Relaxed structures from a DFT study of the etch step CH3Cl(g) → CH3 (on 1 O) + Cl (on 1 Hf) (CH3Cl breaking its C-Cl bond) on bare monoclinic HfO2(-111)

They can include metastable forms and reference structures, such as a clean host or a free molecule. Learned potentials proposed many of the starting structures, and made any amorphous part.

A slab (CClH3Hf36O72), relaxed in r2SCAN+rVV10 with the first 36 atoms held:
113
Lattice="11.8704 0 0 -4.9449 11.0328 0 0 0 25" pbc="T T F"
O 7.925 3.174 6
O 2.319 6.852 6
O -3.286 10.529 6
O 10.59 0.415 6.448
O 4.985 4.093 6.448
O -0.62 7.771 6.448
O 4.385 0.5 6.553
O -1.22 4.177 6.553
O 5.045 7.855 6.553
O 8.164 0.628 6.949
Hf 9.442 2.306 6.904
O 2.559 4.306 6.949
Hf 3.837 5.984 6.904
O -3.046 7.983 6.949
Hf -1.768 9.662 6.904
O 1.771 1.988 7.136
O 8.036 5.665 7.136
O 2.431 9.343 7.136
Hf 3.791 2.556 7.16
Hf -1.815 6.234 7.16
Hf 4.451 9.911 7.16
Hf 6.25 0.095 7.445
Hf 0.579 0.316 7.425
Hf 0.645 3.773 7.445
Hf 6.844 3.994 7.425
Hf 6.91 7.45 7.445
Hf 1.239 7.671 7.425
O 5.826 2.099 7.943
O 0.221 5.776 7.943
O 6.486 9.454 7.943
O -0.571 2.208 8.154
O 5.695 5.886 8.154
O 0.089 9.564 8.154
O 8.513 3.061 8.492
O 2.908 6.738 8.492
O -2.697 10.416 8.492
O 3.736 2.902 9.132
O -1.866 6.577 9.124
O 4.398 10.249 9.13
O 6.639 0.181 9.496
O 1.036 3.858 9.498
O 7.292 7.539 9.494
O 0.228 0.266 9.732
O 6.489 3.941 9.732
O 0.886 7.618 9.736
Hf 5.484 2.026 10.03
Hf -0.11 5.698 10.033
Hf 6.144 9.378 10.032
O 4.212 0.431 10.178
O -1.388 4.105 10.186
O 4.87 7.786 10.201
Hf -0.285 2.241 10.274
Hf 5.978 5.919 10.273
Hf 0.374 9.597 10.272
Hf 8.541 3.542 10.497
Hf 2.928 7.204 10.508
Hf -2.669 10.9 10.499
O 9.645 1.671 10.578
O 4.042 5.348 10.585
O -1.561 9.028 10.593
Hf 8.373 0.082 10.738
Hf -2.842 7.434 10.728
Hf 2.762 3.763 10.755
O 8.027 5.517 11.035
O 2.426 9.188 11.046
O 1.765 1.842 11.05
O 7.223 1.922 11.277
O 1.617 5.596 11.288
O -3.988 9.281 11.273
O 4.512 2.876 11.646
O -1.121 6.536 11.619
O 5.18 10.242 11.643
O -0.256 2.725 12.281
O 6.025 6.421 12.277
O 0.425 10.136 12.268
O 8.838 3.575 12.615
O 3.226 7.245 12.645
O -2.373 10.928 12.619
O 8.039 0.007 12.827
O 2.423 3.695 12.848
O -3.175 7.366 12.822
Hf 7.62 2.008 13.327
Hf 7.683 5.466 13.343
Hf 2.084 9.14 13.316
Hf -3.594 9.369 13.324
Hf 1.417 1.796 13.353
Hf 2.014 5.694 13.386
O 0.837 7.5 13.474
O 0.227 0.124 13.635
Hf 4.479 3.226 13.612
O 6.498 3.792 13.616
Hf -1.151 6.909 13.575
Hf 5.131 10.586 13.611
O 0.076 5.172 13.818
O 6.368 8.84 13.841
O 5.721 1.472 13.875
Hf -1.186 3.485 13.863
Hf 5.094 7.156 13.867
Hf -0.519 10.837 13.861
O 9.479 1.607 14.225
O 3.958 5.244 14.171
O -1.734 8.961 14.226
O 3.278 1.683 14.325
O -2.339 5.368 14.332
O 3.936 9.053 14.317
O 0.333 2.622 14.776
O 6.612 6.286 14.774
O 0.976 9.906 14.772
H 0.511 8.072 16.018
Cl 2.103 6.321 16.104
H -0.24 6.437 16.344
C 0.566 7.134 16.572
H 0.619 7.305 17.643

A slab (CClH3Hf36O72), relaxed in r2SCAN+rVV10 with the first 36 atoms held:
113
Lattice="11.8704 0 0 -4.9449 11.0328 0 0 0 25" pbc="T T F"
O 7.925 3.174 6
O 2.319 6.852 6
O -3.286 10.529 6
O 10.59 0.415 6.448
O 4.985 4.093 6.448
O -0.62 7.771 6.448
O 4.385 0.5 6.553
O -1.22 4.177 6.553
O 5.045 7.855 6.553
O 8.164 0.628 6.949
Hf 9.442 2.306 6.904
O 2.559 4.306 6.949
Hf 3.837 5.984 6.904
O -3.046 7.983 6.949
Hf -1.768 9.662 6.904
O 1.771 1.988 7.136
O 8.036 5.665 7.136
O 2.431 9.343 7.136
Hf 3.791 2.556 7.16
Hf -1.815 6.234 7.16
Hf 4.451 9.911 7.16
Hf 6.25 0.095 7.445
Hf 0.579 0.316 7.425
Hf 0.645 3.773 7.445
Hf 6.844 3.994 7.425
Hf 6.91 7.45 7.445
Hf 1.239 7.671 7.425
O 5.826 2.099 7.943
O 0.221 5.776 7.943
O 6.486 9.454 7.943
O -0.571 2.208 8.154
O 5.695 5.886 8.154
O 0.089 9.564 8.154
O 8.513 3.061 8.492
O 2.908 6.738 8.492
O -2.697 10.416 8.492
O 3.735 2.896 9.131
O -1.87 6.568 9.126
O 4.395 10.241 9.132
O 6.638 0.178 9.498
O 1.032 3.856 9.498
O 7.292 7.537 9.495
O 0.227 0.262 9.732
O 6.491 3.939 9.732
O 0.886 7.618 9.732
Hf 5.484 2.024 10.029
Hf -0.113 5.7 10.036
Hf 6.144 9.376 10.033
O 4.215 0.43 10.192
O -1.384 4.105 10.214
O 4.873 7.784 10.212
Hf -0.286 2.235 10.274
Hf 5.98 5.916 10.273
Hf 0.373 9.593 10.274
Hf 8.54 3.536 10.498
Hf 2.929 7.204 10.507
Hf -2.67 10.897 10.497
O 9.638 1.666 10.562
O 4.043 5.346 10.578
O -1.569 9.032 10.577
Hf 8.372 0.075 10.742
Hf 2.761 3.763 10.75
Hf -2.841 7.435 10.734
O 1.765 1.841 11.047
O 8.03 5.513 11.039
O 2.423 9.184 11.051
O 7.221 1.917 11.278
O 1.62 5.599 11.283
O -3.989 9.277 11.278
O 4.512 2.881 11.637
O -1.104 6.576 11.619
O 5.185 10.249 11.646
O -0.279 2.649 12.292
O 6.019 6.399 12.281
O 0.403 10.085 12.281
O 8.832 3.563 12.618
O 3.214 7.231 12.646
O -2.39 10.935 12.622
O 2.417 3.682 12.842
O -3.177 7.356 12.829
O 3.089 11.03 12.83
Hf 1.415 1.778 13.346
Hf 7.614 1.997 13.33
Hf 7.681 5.457 13.349
Hf 2.07 9.133 13.342
Hf -3.598 9.363 13.33
Hf 2.008 5.684 13.385
Hf 4.476 3.217 13.6
O 6.497 3.783 13.632
Hf -1.15 6.89 13.587
O 0.851 7.475 13.589
Hf 5.127 10.573 13.618
O 0.227 0.11 13.685
O 0.049 5.13 13.687
O 5.705 1.465 13.844
O 6.358 8.824 13.823
Hf -1.194 3.47 13.856
Hf 5.088 7.143 13.866
Hf -0.526 10.823 13.873
O 9.471 1.592 14.235
O 3.946 5.232 14.176
O -1.741 8.963 14.221
O 3.27 1.687 14.341
O -2.338 5.356 14.338
O 3.932 9.038 14.324
O 0.35 2.643 14.784
O 6.604 6.278 14.779
O 0.986 9.942 14.776
Cl 1.743 6.086 16.178
H 1.681 3.718 16.264
H 3.317 4.398 16.645
C 2.247 4.473 16.812
H 2.007 4.47 17.87

A slab (CClH3Hf36O72), relaxed in r2SCAN+rVV10 with the first 36 atoms held:
113
Lattice="11.8704 0 0 -4.9449 11.0328 0 0 0 25" pbc="T T F"
O 7.925 3.174 6
O 2.319 6.852 6
O -3.286 10.529 6
O 10.59 0.415 6.448
O 4.985 4.093 6.448
O -0.62 7.771 6.448
O 4.385 0.5 6.553
O -1.22 4.177 6.553
O 5.045 7.855 6.553
O 8.164 0.628 6.949
Hf 9.442 2.306 6.904
O 2.559 4.306 6.949
Hf 3.837 5.984 6.904
O -3.046 7.983 6.949
Hf -1.768 9.662 6.904
O 1.771 1.988 7.136
O 8.036 5.665 7.136
O 2.431 9.343 7.136
Hf 3.791 2.556 7.16
Hf -1.815 6.234 7.16
Hf 4.451 9.911 7.16
Hf 6.25 0.095 7.445
Hf 0.579 0.316 7.425
Hf 0.645 3.773 7.445
Hf 6.844 3.994 7.425
Hf 6.91 7.45 7.445
Hf 1.239 7.671 7.425
O 5.826 2.099 7.943
O 0.221 5.776 7.943
O 6.486 9.454 7.943
O -0.571 2.208 8.154
O 5.695 5.886 8.154
O 0.089 9.564 8.154
O 8.513 3.061 8.492
O 2.908 6.738 8.492
O -2.697 10.416 8.492
O 3.738 2.895 9.13
O -1.869 6.579 9.132
O 4.399 10.254 9.124
O 6.632 0.184 9.494
O 1.034 3.859 9.496
O 7.301 7.535 9.497
O 0.226 0.263 9.735
O 6.493 3.944 9.732
O 0.885 7.619 9.732
Hf 5.484 2.023 10.032
Hf -0.122 5.704 10.03
Hf 6.155 9.376 10.033
O 4.21 0.431 10.2
O -1.394 4.109 10.178
O 4.877 7.783 10.185
Hf -0.286 2.241 10.272
Hf 5.98 5.919 10.274
Hf 0.373 9.597 10.273
Hf 8.541 3.545 10.499
Hf 2.936 7.22 10.497
Hf -2.677 10.882 10.508
O 9.65 1.672 10.592
O 4.039 5.348 10.578
O -1.563 9.026 10.585
Hf 8.368 0.079 10.728
Hf 2.768 3.759 10.738
Hf -2.843 7.44 10.754
O 1.766 1.833 11.045
O 2.422 9.195 11.035
O 8.03 5.519 11.05
O 7.222 1.926 11.274
O 1.617 5.599 11.277
O -3.988 9.274 11.288
O 4.519 2.887 11.643
O -1.094 6.554 11.646
O 5.144 10.214 11.618
O -0.234 2.782 12.268
O 6.009 6.402 12.281
O 0.42 10.1 12.277
O 8.837 3.573 12.619
O 3.233 7.253 12.615
O -2.378 10.923 12.645
O 8.035 0.012 12.822
O 2.434 3.685 12.828
O -3.182 7.373 12.848
Hf 1.424 1.785 13.316
Hf 7.616 2.014 13.324
Hf 2.014 5.686 13.327
Hf 2.078 9.143 13.343
Hf 7.682 5.474 13.352
Hf -3.591 9.371 13.386
O 0.176 0.145 13.472
Hf 4.471 3.231 13.611
O 6.492 3.801 13.634
Hf -1.126 6.903 13.612
O 0.893 7.469 13.615
Hf 5.114 10.587 13.575
O 5.708 1.486 13.842
O 6.342 8.85 13.818
Hf -1.179 3.482 13.861
O 0.115 5.149 13.876
Hf 5.08 7.164 13.863
Hf -0.511 10.834 13.867
O 9.477 1.606 14.227
O 3.874 5.285 14.224
O -1.647 8.922 14.172
O 3.276 1.698 14.317
O -2.328 5.361 14.325
O 3.927 9.046 14.332
O 0.315 2.55 14.773
O 6.598 6.3 14.776
O 1.007 9.964 14.774
H -0.163 0.712 16.009
Cl -3.506 10.002 16.102
H 6.021 10.104 16.331
C 6.821 10.807 16.563
H 6.869 10.978 17.634
